Relaxed crystal structures

Gd2OSeF2 (P63/m), relaxed in r2SCAN:
{"group": "P6_3/m", "cell": {"a": 13.519, "c": 3.786}, "sites": [["Gd", "6h", 0.0555, 0.2898, 0.25], ["Gd", "6h", 0.118, 0.6028, 0.25], ["O", "6h", 0.4275, 0.0147, 0.25], ["Se", "6h", 0.487, 0.2814, 0.25], ["F", "6h", 0.0667, 0.7514, 0.25], ["F", "6h", 0.2089, 0.1071, 0.25]]}

GdOF (R-3m), relaxed in r2SCAN:
{"group": "R-3m", "cell": {"a": 3.861, "c": 19.27}, "sites": [["Gd", "6c", 0, 0, 0.2415], ["O", "6c", 0, 0, 0.1218], ["F", "6c", 0, 0, 0.3699]]}

GdSeF (P4/nmm), relaxed in r2SCAN:
{"group": "P4/nmm", "origin": 2, "cell": {"a": 3.933, "c": 7.102}, "sites": [["Gd", "2c", 0.25, 0.25, 0.2167], ["Se", "2c", 0.25, 0.25, 0.6458], ["F", "2a", 0.75, 0.25, 0]]}

Gd2O2(SeO4) (I-42m), relaxed in r2SCAN:
{"group": "I-42m", "cell": {"a": 4.084, "c": 15.123}, "sites": [["Gd", "4e", 0, 0, 0.3208], ["Se", "2a", 0, 0, 0], ["O", "4d", 0, 0.5, 0.25], ["O", "8i", 0.2242, 0.2242, 0.066]]}

GdF3 (Fm-3m), relaxed in r2SCAN:
{"group": "Fm-3m", "cell": {"a": 5.6}, "sites": [["Gd", "4a", 0, 0, 0], ["F", "4b", 0.5, 0.5, 0.5], ["F", "8c", 0.25, 0.25, 0.25]]}
